Relaxed structures from a DFT study of the C40 TaSi2(0001) / 6.7 Cl atoms per nm² / C40 TaSi2(0001) junction

They can include metastable forms and reference structures, such as a clean host or a free molecule. Learned potentials proposed many of the starting structures, and made any amorphous part.

The stack (Cl4Si60Ta30), relaxed in r2SCAN under constraints:
94
Lattice="8.2734 0 0 -4.1367 7.1649 0 0 0 38" pbc="T T F"
Si 0.758 1.194 6.5
Si 3.379 1.194 6.5
Ta 6.205 1.194 6.5
Si -0.758 3.582 6.5
Ta 2.068 3.582 6.5
Si 4.894 3.582 6.5
Ta -2.068 5.971 6.5
Si 0.758 5.971 6.5
Si 3.379 5.971 6.5
Ta 4.137 0 8.686
Si 1.413 0.059 8.686
Si 2.724 2.329 8.686
Ta 0 2.388 8.686
Si 5.55 2.447 8.686
Si -1.413 4.717 8.686
Si 1.413 4.836 8.686
Ta 4.137 4.777 8.686
Si 2.724 7.106 8.686
Si 2.722 0.072 10.85
Si -2.715 4.71 10.845
Ta 0.005 0.001 10.877
Si 1.409 2.323 10.87
Ta 4.134 2.396 10.872
Si 6.858 2.432 10.892
Ta -0.002 4.773 10.895
Si 2.712 4.839 10.853
Si 1.418 7.122 10.891
Ta 2.07 3.584 13.019
Si 4.899 3.636 13.027
Si 3.374 5.946 13.045
Ta -2.053 5.972 12.98
Si 0.752 1.209 13.117
Si 3.377 1.174 13.062
Ta 6.197 1.2 13.137
Si -0.755 3.559 13.141
Si 0.761 5.977 13.098
Si 2.756 2.357 15.209
Si -1.418 4.827 15.232
Ta 4.161 4.788 15.225
Si 2.97 7.081 15.191
Si 5.246 2.431 15.269
Si 1.311 4.769 15.256
Si -2.711 7.11 15.254
Ta -0.085 7.111 15.255
Ta 0.112 2.384 15.404
Cl 6.394 2.278 17.14
Cl 0.083 7.07 17.743
Cl 4.15 4.758 17.766
Cl 1.062 2.184 17.861
Si -1.069 4.617 20.221
Ta 4.49 4.684 20.225
Ta 0.331 7.1 20.21
Ta 0.353 2.329 20.265
Si 5.935 2.358 20.253
Si 1.628 4.749 20.308
Si -2.467 7.012 20.314
Si 3.048 7.112 20.253
Si 3.293 2.348 20.35
Si -0.419 1.138 22.443
Si 5.243 1.117 22.435
Si 1.1 3.5 22.448
Si -0.421 5.915 22.414
Ta 2.401 1.131 22.482
Ta -1.711 3.514 22.533
Si 3.735 3.551 22.473
Si -3.041 5.868 22.457
Ta 2.407 5.907 22.513
Ta 0.343 4.714 24.649
Si 5.892 0 24.67
Si -1.068 2.252 24.676
Ta 4.482 2.323 24.658
Si 1.76 2.38 24.666
Si 3.062 4.654 24.68
Si -2.374 4.773 24.681
Si -1.067 7.039 24.658
Ta -3.792 7.095 24.654
Ta 0.344 2.322 26.851
Si 5.894 2.263 26.851
Si 3.068 2.381 26.851
Si 1.757 4.652 26.851
Ta 4.481 4.711 26.851
Si -1.069 4.77 26.851
Si -2.379 7.04 26.851
Ta 0.344 7.099 26.851
Si 3.068 7.158 26.851
Si -0.413 1.128 29.037
Ta 2.413 1.128 29.037
Si 5.239 1.128 29.037
Ta -1.724 3.517 29.037
Si 1.102 3.517 29.037
Si 3.723 3.517 29.037
Si -3.035 5.905 29.037
Si -0.413 5.905 29.037
Ta 2.413 5.905 29.037

The stack (Cl4Si60Ta30), relaxed in r2SCAN under constraints:
94
Lattice="8.2734 0 0 -4.1367 7.1649 0 0 0 38" pbc="T T F"
Si 0.758 1.194 6.5
Si 3.379 1.194 6.5
Ta 6.205 1.194 6.5
Si -0.758 3.582 6.5
Ta 2.068 3.582 6.5
Si 4.894 3.582 6.5
Ta -2.068 5.971 6.5
Si 0.758 5.971 6.5
Si 3.379 5.971 6.5
Ta 4.137 0 8.686
Si 1.413 0.059 8.686
Si 2.724 2.329 8.686
Ta 0 2.388 8.686
Si 5.55 2.447 8.686
Si -1.413 4.717 8.686
Si 1.413 4.836 8.686
Ta 4.137 4.777 8.686
Si 2.724 7.106 8.686
Si 2.725 0.068 10.866
Si 1.412 2.318 10.862
Ta 4.135 2.39 10.879
Si 6.857 2.445 10.872
Si -2.718 4.719 10.856
Ta 0.001 4.78 10.889
Si 2.717 4.839 10.856
Si 1.412 7.106 10.879
Ta 4.135 7.161 10.884
Ta 2.053 3.58 13.004
Ta -2.062 5.974 13.018
Si 0.762 1.203 13.097
Si 3.374 1.185 13.102
Ta 6.215 1.197 13.056
Si -0.757 3.567 13.093
Si 4.882 3.618 13.062
Si 3.385 5.934 13.079
Si 0.764 5.982 13.123
Si 5.32 2.416 15.187
Si -1.301 4.822 15.232
Si 2.822 7.08 15.223
Si 1.439 0.001 15.287
Ta 4.147 0.001 15.325
Ta -0.01 2.395 15.274
Si 2.68 2.426 15.286
Si 1.411 4.688 15.314
Ta 4.133 4.754 15.312
Cl -0.718 2.259 17.677
Cl 4.457 4.822 17.774
Cl 0.268 7.139 17.793
Cl 2.223 2.341 18.398
Ta 0.231 2.45 20.135
Ta 4.563 0.013 20.287
Si 7.192 0.014 20.284
Si 5.862 2.422 20.327
Si 3.375 2.493 20.269
Si -0.966 4.836 20.282
Si 1.76 4.895 20.304
Ta 4.456 4.853 20.312
Si -2.62 7.144 20.347
Si -0.409 1.276 22.421
Ta 2.419 1.267 22.402
Si 1.098 3.627 22.396
Si -0.419 6.044 22.441
Si 5.241 1.24 22.477
Ta -1.727 3.651 22.52
Si 3.717 3.703 22.511
Si -3.032 6.012 22.494
Ta 2.397 6.039 22.558
Si 3.061 0.024 24.647
Si 1.758 2.499 24.646
Ta 0.345 4.84 24.643
Ta 0.338 0.068 24.661
Si 5.894 0.14 24.689
Si -1.066 2.39 24.668
Ta 4.482 2.463 24.666
Si 3.058 4.777 24.693
Si -2.369 4.906 24.685
Si 1.756 0.008 26.853
Ta 4.48 0.067 26.853
Si 7.203 0.126 26.853
Si 5.893 2.396 26.853
Ta 0.343 2.456 26.853
Si 3.067 2.515 26.853
Si 1.756 4.785 26.853
Ta 4.48 4.844 26.853
Si -1.07 4.903 26.853
Si -0.415 1.261 29.038
Ta 2.411 1.261 29.038
Si 5.237 1.261 29.038
Ta -1.725 3.65 29.038
Si 1.101 3.65 29.038
Si 3.722 3.65 29.038
Si -3.036 6.038 29.038
Si -0.415 6.038 29.038
Ta 2.411 6.038 29.038

The stack (Cl4Si62Ta31), relaxed in r2SCAN under constraints:
97
Lattice="8.2734 0 0 -4.1367 7.1649 0 0 0 38" pbc="T T F"
Si 0.758 1.194 6.5
Si 3.379 1.194 6.5
Ta 6.205 1.194 6.5
Si -0.758 3.582 6.5
Ta 2.068 3.582 6.5
Si 4.894 3.582 6.5
Ta -2.068 5.971 6.5
Si 0.758 5.971 6.5
Si 3.379 5.971 6.5
Ta 4.137 0 8.686
Si 1.413 0.059 8.686
Si 2.724 2.329 8.686
Ta 0 2.388 8.686
Si 5.55 2.447 8.686
Si -1.413 4.717 8.686
Si 1.413 4.836 8.686
Ta 4.137 4.777 8.686
Si 2.724 7.106 8.686
Si 2.725 0.068 10.859
Si 1.416 2.343 10.878
Ta 4.139 2.39 10.882
Si 6.86 2.44 10.87
Si 5.54 4.704 10.87
Ta 0.001 4.782 10.879
Si 2.728 4.833 10.884
Si 1.416 7.107 10.872
Ta 4.137 7.159 10.881
Ta -2.072 5.97 12.998
Si 0.757 1.195 13.068
Si 3.383 1.172 13.085
Ta 6.182 1.193 13.052
Si -0.772 3.582 13.069
Ta 2.075 3.581 13.083
Si 4.901 3.586 13.116
Si 0.758 5.989 13.089
Si 3.368 5.971 13.107
Si 1.332 0.022 15.219
Ta 0.044 2.414 15.198
Si -1.312 4.77 15.237
Ta 4.089 0.004 15.275
Si 7.047 0.06 15.311
Si 2.764 2.353 15.271
Si 1.265 4.825 15.305
Ta 4.192 4.805 15.276
Si 5.674 2.405 15.369
Ta 4.14 2.518 17.36
Si 1.448 2.781 17.383
Cl 3.758 0.138 17.746
Cl 4.37 4.902 17.786
Cl 1.18 4.725 18.635
Cl 6.162 2.111 18.688
Si 1.262 1.569 19.494
Si 2.972 1.92 20.996
Ta 1.307 4.399 21.13
Ta 5.519 1.998 21.152
Si -0.167 2.121 21.204
Si 4.262 4.347 21.171
Si -1.433 4.405 21.167
Ta -2.745 6.691 21.209
Si 2.628 6.733 21.187
Si -0.031 6.76 21.151
Si 2.145 0.762 23.303
Si 4.756 0.775 23.332
Ta 3.416 3.139 23.347
Si 6.266 3.145 23.343
Si 0.639 3.183 23.325
Si 2.126 5.53 23.326
Ta 7.602 0.764 23.373
Ta -0.676 5.543 23.409
Si 4.737 5.538 23.355
Ta 1.363 1.947 25.53
Si 4.092 1.902 25.541
Si 6.916 2.013 25.543
Ta 5.506 4.342 25.543
Si 2.784 4.393 25.542
Ta 1.365 6.726 25.535
Si 4.092 6.669 25.545
Si -1.363 6.8 25.543
Si -0.044 4.276 25.556
Si 2.783 1.895 27.73
Si -0.043 2.013 27.73
Ta 5.507 1.954 27.73
Si -1.353 4.283 27.73
Ta 1.37 4.342 27.73
Si 4.094 4.401 27.73
Ta -2.766 6.731 27.73
Si 2.783 6.671 27.73
Si -0.043 6.79 27.73
Si 2.128 0.76 29.916
Si 4.749 0.76 29.916
Ta 7.575 0.76 29.916
Si 0.613 3.148 29.916
Ta 3.439 3.148 29.916
Si 6.265 3.148 29.916
Ta -0.698 5.536 29.916
Si 2.128 5.536 29.916
Si 4.749 5.536 29.916

The stack (Cl4Si64Ta32), relaxed in r2SCAN under constraints:
100
Lattice="8.2734 0 0 -4.1367 7.1649 0 0 0 38" pbc="T T F"
Si 0.758 1.194 6.5
Si 3.379 1.194 6.5
Ta 6.205 1.194 6.5
Si -0.758 3.582 6.5
Ta 2.068 3.582 6.5
Si 4.894 3.582 6.5
Ta -2.068 5.971 6.5
Si 0.758 5.971 6.5
Si 3.379 5.971 6.5
Ta 4.137 0 8.686
Si 1.413 0.059 8.686
Si 2.724 2.329 8.686
Ta 0 2.388 8.686
Si 5.55 2.447 8.686
Si -1.413 4.717 8.686
Si 1.413 4.836 8.686
Ta 4.137 4.777 8.686
Si 2.724 7.106 8.686
Ta 0.002 0.002 10.873
Si 2.724 0.045 10.881
Si 1.416 2.323 10.853
Ta 4.134 2.385 10.872
Si 6.851 2.44 10.879
Si -2.723 4.727 10.886
Ta 0 4.774 10.872
Si 2.727 4.842 10.863
Si 1.414 7.117 10.878
Si 0.738 1.246 13.047
Ta 2.067 3.58 13.002
Si 3.363 1.21 13.074
Ta 6.204 1.202 13.077
Si -0.765 3.559 13.062
Si 4.899 3.562 13.086
Ta -2.061 5.971 13.097
Si 0.776 5.983 13.073
Si 3.379 5.964 13.085
Si 1.424 4.751 15.178
Ta 4.169 4.813 15.231
Ta -0.075 7.107 15.22
Si 1.302 0.133 15.276
Si 7.013 0.056 15.347
Ta 0.011 2.436 15.261
Si 2.811 2.391 15.251
Si -1.43 4.638 15.29
Si 5.434 2.335 15.383
Si -2.237 5.966 17.083
Si 2.667 5.483 17.186
Si 5.529 0.363 17.299
Ta 0.139 4.941 17.365
Cl 0.136 2.54 17.772
Cl 2.646 1.228 19.293
Cl 5.751 3.631 19.395
Cl 3.783 6.21 19.466
Ta -1.916 6.027 19.691
Si 0.622 5.121 19.945
Si 1.04 3.52 21.661
Ta -1.725 3.74 21.749
Ta 2.39 1.296 21.784
Si 5.286 1.346 21.773
Si -0.368 1.351 21.778
Ta 2.424 6.103 21.751
Si -0.365 6.178 21.794
Si 3.584 3.643 21.862
Si -3.121 6.232 21.915
Si 7.275 0.133 23.949
Si 5.79 2.542 23.938
Si -0.963 4.905 23.949
Si 1.64 4.899 23.919
Ta 4.481 0.135 23.998
Si 1.646 0.174 24.009
Ta 0.322 2.535 24.02
Si 3.159 2.485 23.984
Ta 4.467 4.902 23.982
Si 0.98 1.274 26.187
Ta 6.538 1.335 26.151
Si 3.823 1.388 26.182
Ta 2.405 3.719 26.156
Si 5.129 3.66 26.172
Si -0.322 3.785 26.177
Si 0.994 6.04 26.164
Ta -1.735 6.106 26.162
Si 3.814 6.164 26.168
Si -0.321 1.271 28.355
Ta 2.403 1.33 28.355
Si 5.127 1.389 28.355
Ta -1.734 3.718 28.355
Si 3.816 3.659 28.355
Si 0.99 3.777 28.355
Si -0.321 6.047 28.355
Ta 2.403 6.107 28.355
Si -3.147 6.166 28.355
Si 1.645 0.136 30.54
Ta 4.471 0.136 30.54
Si 7.297 0.136 30.54
Ta 0.335 2.524 30.54
Si 3.161 2.524 30.54
Si 5.782 2.524 30.54
Si -0.976 4.912 30.54
Si 1.645 4.912 30.54
Ta 4.471 4.912 30.54

The stack (Cl4Si64Ta32), relaxed in r2SCAN under constraints:
100
Lattice="8.2734 0 0 -4.1367 7.1649 0 0 0 38" pbc="T T F"
Si 0.758 1.194 6.5
Si 3.379 1.194 6.5
Ta 6.205 1.194 6.5
Si -0.758 3.582 6.5
Ta 2.068 3.582 6.5
Si 4.894 3.582 6.5
Ta -2.068 5.971 6.5
Si 0.758 5.971 6.5
Si 3.379 5.971 6.5
Ta 4.137 0 8.686
Si 1.413 0.059 8.686
Si 2.724 2.329 8.686
Ta 0 2.388 8.686
Si 5.55 2.447 8.686
Si -1.413 4.717 8.686
Si 1.413 4.836 8.686
Ta 4.137 4.777 8.686
Si 2.724 7.106 8.686
Ta 0 0.004 10.888
Si 2.718 0.067 10.864
Si 1.419 2.348 10.883
Ta 4.14 2.385 10.882
Si -1.413 2.451 10.859
Si -2.718 4.718 10.859
Ta 0.001 4.779 10.871
Si 2.72 4.818 10.88
Si 1.416 7.092 10.86
Ta 6.199 1.19 13.009
Ta -2.064 5.971 13.022
Si 0.754 1.206 13.098
Si 3.377 1.171 13.064
Si -0.737 3.561 13.07
Ta 2.088 3.58 13.123
Si 4.882 3.616 13.064
Si 0.766 5.988 13.056
Si 3.379 5.96 13.086
Si 5.507 2.426 15.142
Si 1.302 0.012 15.24
Ta 4.148 0.022 15.237
Si -1.216 4.783 15.172
Si 2.789 7.115 15.216
Si 2.672 2.222 15.325
Ta -0.038 2.397 15.304
Ta 4.161 4.751 15.275
Si 1.376 4.865 15.361
Si 1.8 3.398 17.204
Ta 4.295 2.437 17.385
Cl 4.936 4.816 17.643
Cl 4.017 0.058 17.719
Cl 6.936 2.11 17.653
Cl 2.325 6.011 19.362
Ta 2.318 3.631 19.708
Si 0.133 2.517 19.992
Si 4.579 2.431 20.077
Si -1.778 5.99 20.144
Ta 2.326 1.21 21.733
Si -0.455 1.114 21.836
Ta -1.761 3.591 21.809
Si -3.295 6.071 21.839
Si 5.273 1.095 21.856
Si 3.721 3.693 21.872
Si 0.913 3.75 21.897
Si -0.28 5.958 21.86
Ta 2.362 5.956 21.904
Si 1.618 0.03 23.975
Ta 0.29 2.39 24.03
Si 3.109 2.381 23.973
Si 5.734 2.398 23.998
Si -1.036 4.785 23.997
Ta 4.417 0.019 24.079
Si 1.598 4.808 24.072
Ta 4.444 4.784 24.073
Si 3.124 7.149 24.073
Si 0.95 1.148 26.217
Ta 6.498 1.209 26.226
Si 3.773 1.271 26.231
Si 5.081 3.527 26.231
Si -0.366 3.647 26.219
Ta 2.36 3.584 26.219
Si 0.935 5.919 26.242
Ta -1.781 5.984 26.212
Si 3.781 6.043 26.241
Si -0.363 1.145 28.411
Ta 2.36 1.204 28.411
Si 5.084 1.263 28.411
Si 3.773 3.533 28.411
Ta -1.776 3.592 28.411
Si 0.947 3.651 28.411
Si -0.363 5.921 28.411
Si -3.189 6.04 28.411
Ta 2.36 5.98 28.411
Si 1.603 0.01 30.597
Ta 4.429 0.01 30.597
Si 7.255 0.01 30.597
Ta 0.292 2.398 30.597
Si 3.118 2.398 30.597
Si 5.739 2.398 30.597
Si -1.019 4.786 30.597
Si 1.603 4.786 30.597
Ta 4.429 4.786 30.597

The stack (Cl4Si62Ta31), relaxed in r2SCAN under constraints:
97
Lattice="8.2734 0 0 -4.1367 7.1649 0 0 0 38" pbc="T T F"
Si 0.758 1.194 6.5
Si 3.379 1.194 6.5
Ta 6.205 1.194 6.5
Si -0.758 3.582 6.5
Ta 2.068 3.582 6.5
Si 4.894 3.582 6.5
Ta -2.068 5.971 6.5
Si 0.758 5.971 6.5
Si 3.379 5.971 6.5
Ta 4.137 0 8.686
Si 1.413 0.059 8.686
Si 2.724 2.329 8.686
Ta 0 2.388 8.686
Si 5.55 2.447 8.686
Si -1.413 4.717 8.686
Si 1.413 4.836 8.686
Ta 4.137 4.777 8.686
Si 2.724 7.106 8.686
Ta 0.002 -0.001 10.873
Si 2.723 0.051 10.882
Si 1.41 2.319 10.868
Ta 4.137 2.388 10.879
Si -1.414 2.453 10.865
Si -2.72 4.736 10.878
Ta 0.003 4.775 10.884
Si 2.724 4.827 10.859
Si 1.405 7.101 10.872
Ta 6.198 1.193 13.021
Ta 2.048 3.579 13.019
Si 0.757 1.209 13.078
Si 3.375 1.182 13.097
Si -0.766 3.577 13.083
Si 4.891 3.602 13.068
Ta -2.073 5.987 13.095
Si 0.76 5.976 13.111
Si 3.372 5.951 13.06
Ta -0.012 2.368 15.239
Si 5.471 2.475 15.22
Ta 4.102 4.764 15.248
Si 2.927 7.138 15.179
Ta 4.276 0.041 15.279
Si 2.786 2.386 15.251
Si 1.429 4.725 15.326
Si -1.303 4.754 15.268
Si 1.503 0.053 15.442
Si -3.347 5.941 17.383
Cl -0.159 2.328 17.72
Cl 0.821 7.073 17.721
Cl 3.018 3.073 18.432
Cl -1.588 5.1 18.448
Ta 2.607 5.481 18.645
Si 0.024 0.396 18.865
Si 1.421 0.69 20.724
Si 1.14 5.488 20.736
Si 4.056 5.402 20.764
Si 3.978 0.633 20.897
Ta 6.704 0.644 20.917
Si -0.155 3.039 20.872
Si 5.523 3.007 20.918
Ta 2.621 3.086 20.858
Ta -1.496 5.391 20.947
Si -0.779 1.889 23.036
Si 1.832 1.911 23.048
Si 3.352 4.279 23.023
Ta -3.613 6.67 22.986
Si 1.81 6.661 23.04
Ta 4.633 1.893 23.12
Si -2.314 4.264 23.072
Ta 0.527 4.289 23.081
Si -0.781 6.656 23.068
Si -0.128 0.732 25.232
Si -2.959 5.43 25.238
Ta 2.595 5.472 25.248
Si 5.325 0.625 25.254
Ta 2.596 0.7 25.254
Si 1.182 3.022 25.251
Ta -1.543 3.073 25.253
Si 4 3.154 25.258
Si -0.131 5.523 25.26
Si 4.006 0.631 27.44
Si 1.18 0.749 27.44
Ta 6.73 0.69 27.44
Si -0.131 3.019 27.44
Ta 2.593 3.078 27.44
Si 5.316 3.137 27.44
Si 4.006 5.408 27.44
Ta -1.544 5.467 27.44
Si 1.18 5.526 27.44
Si -0.786 1.884 29.625
Si 1.835 1.884 29.625
Ta 4.661 1.884 29.625
Si -2.302 4.272 29.625
Ta 0.525 4.272 29.625
Si 3.351 4.272 29.625
Ta -3.612 6.661 29.625
Si -0.786 6.661 29.625
Si 1.835 6.661 29.625

The stack (Cl4Si62Ta31), relaxed in r2SCAN under constraints:
97
Lattice="8.2734 0 0 -4.1367 7.1649 0 0 0 38" pbc="T T F"
Si 0.758 1.194 6.5
Si 3.379 1.194 6.5
Ta 6.205 1.194 6.5
Si -0.758 3.582 6.5
Ta 2.068 3.582 6.5
Si 4.894 3.582 6.5
Ta -2.068 5.971 6.5
Si 0.758 5.971 6.5
Si 3.379 5.971 6.5
Ta 4.137 0 8.686
Si 1.413 0.059 8.686
Si 2.724 2.329 8.686
Ta 0 2.388 8.686
Si 5.55 2.447 8.686
Si -1.413 4.717 8.686
Si 1.413 4.836 8.686
Ta 4.137 4.777 8.686
Si 2.724 7.106 8.686
Ta -0.001 0.006 10.88
Si 2.718 0.065 10.865
Si 1.409 2.339 10.9
Ta 4.136 2.39 10.871
Si -1.405 2.458 10.869
Si -2.722 4.727 10.867
Ta -0.001 4.784 10.879
Si 2.719 4.813 10.881
Si 1.409 7.101 10.87
Ta 6.218 1.196 13.017
Si 4.934 3.596 13.041
Ta -2.038 5.983 13.034
Si 0.771 1.185 13.11
Si 3.392 1.173 13.067
Si -0.746 3.581 13.096
Ta 2.052 3.594 13.122
Si 0.747 5.996 13.089
Si 3.359 5.957 13.052
Si 5.488 2.474 15.189
Ta 4.123 4.765 15.169
Si 2.781 7.073 15.197
Ta 4.117 0.042 15.274
Ta -0.05 2.319 15.257
Si 2.877 2.382 15.252
Si -1.423 4.734 15.318
Si 1.343 4.892 15.436
Si -2.813 6.986 15.364
Si 2.714 3.796 17.197
Ta 1.907 1.283 17.307
Cl 4.22 0.582 17.728
Cl -0.353 2.085 17.727
Cl -2.951 6.677 18.913
Cl 0.087 4.925 19.018
Si 3.145 3.394 19.517
Si 1.986 2.256 21.219
Si 6.338 0.013 21.315
Si -0.632 2.239 21.331
Ta 0.722 4.74 21.266
Si 3.467 4.89 21.26
Si 3.613 0.044 21.433
Ta 4.945 2.31 21.38
Ta -3.358 7.086 21.407
Si -2.172 4.648 21.466
Si 1.535 1.11 23.547
Si 4.145 1.164 23.546
Si 0.012 3.52 23.504
Ta 2.809 3.524 23.468
Si 1.531 5.909 23.513
Ta 6.989 1.126 23.616
Si 5.664 3.495 23.569
Ta -1.289 5.903 23.561
Si 4.147 5.919 23.567
Ta 0.769 2.322 25.733
Si 3.483 2.299 25.729
Si -0.636 4.653 25.734
Ta 4.908 4.713 25.744
Si 2.179 4.755 25.714
Ta 0.77 7.11 25.727
Si -1.949 7.164 25.739
Si 6.323 2.386 25.759
Si 3.492 7.029 25.755
Si 2.183 2.267 27.925
Ta 4.907 2.326 27.925
Si -0.643 2.386 27.925
Si -1.954 4.656 27.925
Ta 0.77 4.715 27.925
Si 3.494 4.774 27.925
Si 2.183 7.044 27.925
Ta -3.367 7.103 27.925
Si -0.643 7.162 27.925
Si 1.528 1.132 30.111
Si 4.149 1.132 30.111
Ta 6.975 1.132 30.111
Si 0.012 3.521 30.111
Ta 2.838 3.521 30.111
Si 5.664 3.521 30.111
Ta -1.298 5.909 30.111
Si 1.528 5.909 30.111
Si 4.149 5.909 30.111

The stack (Cl4Si62Ta31), relaxed in r2SCAN under constraints:
97
Lattice="8.2734 0 0 -4.1367 7.1649 0 0 0 38" pbc="T T F"
Si 0.758 1.194 6.5
Si 3.379 1.194 6.5
Ta 6.205 1.194 6.5
Si -0.758 3.582 6.5
Ta 2.068 3.582 6.5
Si 4.894 3.582 6.5
Ta -2.068 5.971 6.5
Si 0.758 5.971 6.5
Si 3.379 5.971 6.5
Ta 4.137 0 8.686
Si 1.413 0.059 8.686
Si 2.724 2.329 8.686
Ta 0 2.388 8.686
Si 5.55 2.447 8.686
Si -1.413 4.717 8.686
Si 1.413 4.836 8.686
Ta 4.137 4.777 8.686
Si 2.724 7.106 8.686
Ta 0 -0.001 10.888
Si 2.722 0.06 10.87
Si 1.405 2.32 10.874
Ta 4.137 2.395 10.878
Si -1.409 2.452 10.875
Si 5.547 4.72 10.876
Ta 0 4.772 10.88
Si 2.733 4.846 10.875
Si 1.413 7.105 10.868
Ta 6.228 1.192 13.031
Ta 2.07 3.587 13.01
Ta -2.084 5.975 13.044
Si 0.743 1.212 13.127
Si 3.361 1.208 13.053
Si -0.754 3.576 13.116
Si 4.896 3.596 13.104
Si 0.779 5.957 13.056
Si 3.389 5.96 13.143
Ta 4.143 0.001 15.117
Si 5.346 2.321 15.237
Si 1.627 0.116 15.314
Ta 0.013 2.442 15.328
Si 2.758 2.381 15.274
Ta 4.085 4.687 15.329
Si -1.233 4.839 15.273
Si 1.346 4.78 15.287
Si 2.535 7.112 15.324
Si 4.178 7.045 16.865
Cl -0.487 2.845 17.84
Cl 4.294 3.969 17.842
Cl 5.829 0.094 18.953
Cl 2.243 1.496 18.998
Ta -0.067 0.72 19.33
Si 4.499 5.371 19.606
Si -0.747 2.221 21.336
Ta 2.044 2.023 21.449
Si 3.343 4.316 21.376
Si 0.622 4.452 21.401
Ta 2.016 6.883 21.42
Si 4.853 2.135 21.518
Si -0.708 6.731 21.528
Si -3.298 6.867 21.503
Ta -2.103 4.462 21.552
Si 6.958 0.863 23.585
Si 1.299 5.64 23.617
Ta 4.105 5.625 23.61
Si 1.297 0.885 23.661
Ta 4.126 0.857 23.7
Ta 0.001 3.226 23.69
Si 2.793 3.209 23.655
Si 5.408 3.252 23.664
Si -1.299 5.621 23.677
Ta 6.186 2.045 25.834
Ta 2.048 4.436 25.841
Si 4.769 4.4 25.841
Ta -2.088 6.827 25.847
Si 0.645 6.759 25.848
Si 3.455 6.88 25.822
Si 0.629 1.989 25.86
Si 3.461 2.111 25.857
Si -0.67 4.491 25.854
Si -0.674 1.992 28.034
Ta 2.049 2.051 28.034
Si 4.773 2.11 28.034
Ta -2.087 4.439 28.034
Si 3.462 4.38 28.034
Si 0.636 4.498 28.034
Si -0.674 6.768 28.034
Ta 2.049 6.827 28.034
Si -3.501 6.887 28.034
Si 1.291 0.857 30.219
Ta 4.118 0.857 30.219
Si 6.944 0.857 30.219
Ta -0.019 3.245 30.219
Si 2.807 3.245 30.219
Si 5.428 3.245 30.219
Si -1.33 5.633 30.219
Si 1.291 5.633 30.219
Ta 4.118 5.633 30.219

The stack (Cl4Si62Ta31), relaxed in r2SCAN under constraints:
97
Lattice="8.2734 0 0 -4.1367 7.1649 0 0 0 38" pbc="T T F"
Si 0.758 1.194 6.5
Si 3.379 1.194 6.5
Ta 6.205 1.194 6.5
Si -0.758 3.582 6.5
Ta 2.068 3.582 6.5
Si 4.894 3.582 6.5
Ta -2.068 5.971 6.5
Si 0.758 5.971 6.5
Si 3.379 5.971 6.5
Ta 4.137 0 8.686
Si 1.413 0.059 8.686
Si 2.724 2.329 8.686
Ta 0 2.388 8.686
Si 5.55 2.447 8.686
Si -1.413 4.717 8.686
Si 1.413 4.836 8.686
Ta 4.137 4.777 8.686
Si 2.724 7.106 8.686
Si 2.725 0.066 10.872
Si 1.416 2.324 10.863
Ta 4.135 2.387 10.87
Si 6.858 2.442 10.873
Si -2.72 4.713 10.864
Ta 0.003 4.769 10.881
Si 2.727 4.842 10.869
Si 1.412 7.103 10.875
Ta -4.134 7.163 10.888
Ta 2.052 3.591 13.016
Si 4.902 3.584 13.05
Ta -2.089 5.976 13.029
Si 0.727 1.235 13.1
Si 3.382 1.199 13.089
Ta 6.221 1.187 13.053
Si -0.749 3.57 13.103
Si 0.741 5.983 13.094
Si 3.365 5.973 13.1
Si 1.552 0.159 15.182
Si 5.317 2.392 15.195
Si -1.365 4.733 15.229
Ta 4.128 4.756 15.187
Ta 4.13 0.015 15.341
Ta -0.014 2.416 15.342
Si 2.704 2.504 15.332
Si 1.37 4.75 15.291
Si 2.594 7.061 15.336
Si -3.973 6.897 16.904
Cl -0.261 7.156 17.669
Cl -0.873 2.669 17.819
Cl 2.037 2.322 19.082
Cl 2.324 6.493 19.15
Ta 0.094 0.822 19.433
Si -2.208 6.188 19.82
Si -0.86 2.138 21.423
Ta 2.007 1.974 21.549
Si -0.603 6.684 21.515
Si 4.831 1.995 21.577
Si 3.386 4.249 21.61
Si 0.613 4.43 21.609
Ta 2.031 6.775 21.572
Ta -2.152 4.402 21.693
Si -3.549 6.766 21.652
Si 6.911 0.786 23.739
Si 1.255 0.799 23.753
Ta 4.068 0.768 23.81
Si 2.75 3.136 23.766
Ta -0.043 3.151 23.803
Si 5.356 3.155 23.785
Si -1.336 5.552 23.78
Si 1.271 5.57 23.768
Ta 4.077 5.551 23.82
Si 0.584 1.908 25.983
Si 3.412 2.016 25.985
Ta 6.138 1.957 25.974
Ta 2 4.347 25.972
Si 4.726 4.286 25.981
Si -0.728 4.406 25.972
Ta -2.142 6.74 25.969
Si 0.588 6.685 25.983
Si 3.408 6.807 25.976
Si -0.724 1.905 28.165
Ta 1.999 1.964 28.165
Si 4.723 2.024 28.165
Si 3.412 4.294 28.165
Ta -2.137 4.353 28.165
Si 0.586 4.412 28.165
Si -0.724 6.682 28.165
Ta 1.999 6.741 28.165
Si -3.55 6.8 28.165
Si 1.242 0.77 30.351
Ta 4.068 0.77 30.351
Si 6.894 0.77 30.351
Ta -0.069 3.159 30.351
Si 2.757 3.159 30.351
Si 5.378 3.159 30.351
Si -1.38 5.547 30.351
Si 1.242 5.547 30.351
Ta 4.068 5.547 30.351
